Relaxed structures: Fm-3m Cu(111) on P-3m1 ZrS2(0001)

9 cells of Cu(111) on 4 of ZrS2(0001), with [01-1] along [11-20]; the film is strained by −2.9% and −2.9% in the plane and +1.8% along its normal. The learned potential PET-MAD placed the film on the substrate, for up to three pairs of terminations. DFT then relaxed up to 6 Å on each side of the interface, with the rest of the substrate held and the rest of the film rigid, and the same atoms of each slab alone.

The interface (Cu54S32Zr16), relaxed in r2SCAN+rVV10:
102
Lattice="7.3558 0 0 -3.6779 6.3703 0 0 0 46.08" pbc="T T F"
S 1.838 1.054 6.609
S 5.516 1.054 6.609
S -0.001 4.239 6.609
S 3.677 4.239 6.609
Zr 1.835 3.173 8.047
Zr 5.513 3.173 8.047
Zr -0.004 6.358 8.047
Zr 3.674 6.358 8.047
S 0 2.119 9.481
S 3.678 2.119 9.481
S -1.839 5.305 9.481
S 1.839 5.305 9.481
S 1.839 1.062 12.403
S 5.517 1.062 12.403
S 0 4.247 12.403
S 3.678 4.247 12.403
Zr 0 0 13.844
Zr 3.678 0 13.844
Zr -1.839 3.185 13.844
Zr 1.839 3.185 13.844
S 0 2.123 15.284
S 3.678 2.123 15.284
S -1.839 5.309 15.284
S 1.839 5.309 15.284
S 1.839 1.062 18.259
S 5.517 1.062 18.259
S 0 4.247 18.259
S 3.678 4.247 18.259
Zr 0 0 19.7
Zr 3.678 0 19.7
Zr -1.839 3.185 19.7
Zr 1.839 3.185 19.7
S 0 2.123 21.141
S 3.678 2.123 21.141
S -1.839 5.309 21.141
S 1.839 5.309 21.141
S 1.832 1.034 24.047
S 5.517 1.033 24.046
S -0.002 4.208 24.053
S 3.674 4.213 24.05
Zr 0.001 6.337 25.439
Zr 5.513 3.15 25.466
Zr 1.849 3.15 25.471
Zr 3.68 6.329 25.468
S -0.001 2.091 26.94
S 3.681 2.066 27.028
S -1.818 5.277 27.015
S 1.817 5.28 27.012
Cu -0.002 1.849 29.175
Cu 2.466 1.853 29.207
Cu 4.883 1.852 29.207
Cu -1.239 3.976 29.204
Cu 1.231 3.976 29.203
Cu -2.449 6.075 29.172
Cu -0.004 6.088 29.229
Cu 2.441 6.074 29.169
Cu 3.674 3.965 29.334
Cu -0.006 0.423 31.234
Cu 2.444 0.429 31.268
Cu 4.902 0.429 31.267
Cu 3.674 2.544 31.334
Cu -1.234 2.553 31.26
Cu 1.224 2.553 31.261
Cu -2.45 4.679 31.316
Cu -0.005 4.671 31.274
Cu 2.44 4.679 31.317
Cu 1.222 1.133 33.358
Cu 3.676 1.129 33.38
Cu 6.131 1.133 33.358
Cu -0.001 3.256 33.364
Cu 2.446 3.256 33.388
Cu 4.906 3.256 33.388
Cu -1.225 5.383 33.376
Cu 1.222 5.382 33.377
Cu 3.676 5.385 33.38
Cu 0.01 1.834 35.469
Cu 2.462 1.834 35.469
Cu 4.914 1.834 35.469
Cu -1.216 3.958 35.469
Cu 1.236 3.958 35.469
Cu 3.688 3.958 35.469
Cu -2.442 6.081 35.469
Cu 0.01 6.081 35.469
Cu 2.462 6.081 35.469
Cu 0.014 0.412 37.533
Cu 2.466 0.412 37.533
Cu 4.918 0.412 37.533
Cu -1.212 2.535 37.533
Cu 1.24 2.535 37.533
Cu 3.692 2.535 37.533
Cu -2.438 4.659 37.533
Cu 0.014 4.659 37.533
Cu 2.466 4.659 37.533
Cu 1.24 1.12 39.601
Cu 3.692 1.12 39.601
Cu 6.144 1.12 39.601
Cu 0.014 3.244 39.601
Cu 2.466 3.244 39.601
Cu 4.918 3.244 39.601
Cu -1.212 5.367 39.601
Cu 1.24 5.367 39.601
Cu 3.692 5.367 39.601

The strained slab of Fm-3m Cu(111) alone (Cu54), relaxed in r2SCAN+rVV10:
54
Lattice="7.3558 0 0 -3.6779 6.3703 0 0 0 24" pbc="T T F"
Cu -0.006 1.837 6.77
Cu 2.446 1.837 6.771
Cu 4.898 1.837 6.771
Cu -1.232 3.96 6.771
Cu 1.22 3.96 6.771
Cu 3.672 3.96 6.771
Cu -2.457 6.083 6.771
Cu -0.006 6.083 6.771
Cu 2.446 6.083 6.771
Cu -0.008 0.424 8.852
Cu 2.444 0.424 8.853
Cu 4.896 0.424 8.853
Cu -1.234 2.547 8.852
Cu 1.218 2.547 8.853
Cu 3.67 2.547 8.853
Cu -2.46 4.671 8.853
Cu -0.008 4.671 8.853
Cu 2.444 4.671 8.853
Cu 1.217 1.134 10.943
Cu 3.669 1.134 10.944
Cu 6.121 1.134 10.943
Cu -0.009 3.257 10.943
Cu 2.443 3.257 10.943
Cu 4.895 3.257 10.943
Cu -1.235 5.381 10.944
Cu 1.217 5.38 10.944
Cu 3.669 5.38 10.943
Cu 0.001 1.837 13.035
Cu 2.453 1.837 13.035
Cu 4.904 1.837 13.035
Cu -1.225 3.961 13.035
Cu 1.227 3.961 13.035
Cu 3.678 3.961 13.035
Cu -2.451 6.084 13.035
Cu 0.001 6.084 13.035
Cu 2.453 6.084 13.035
Cu 0.005 0.415 15.098
Cu 2.457 0.415 15.098
Cu 4.909 0.415 15.098
Cu -1.221 2.538 15.098
Cu 1.231 2.538 15.098
Cu 3.683 2.538 15.098
Cu -2.447 4.661 15.098
Cu 0.005 4.661 15.098
Cu 2.457 4.661 15.098
Cu 1.231 1.123 17.167
Cu 3.683 1.123 17.167
Cu 6.135 1.123 17.167
Cu 0.005 3.247 17.167
Cu 2.457 3.247 17.167
Cu 4.909 3.247 17.167
Cu -1.221 5.37 17.167
Cu 1.231 5.37 17.167
Cu 3.683 5.37 17.167
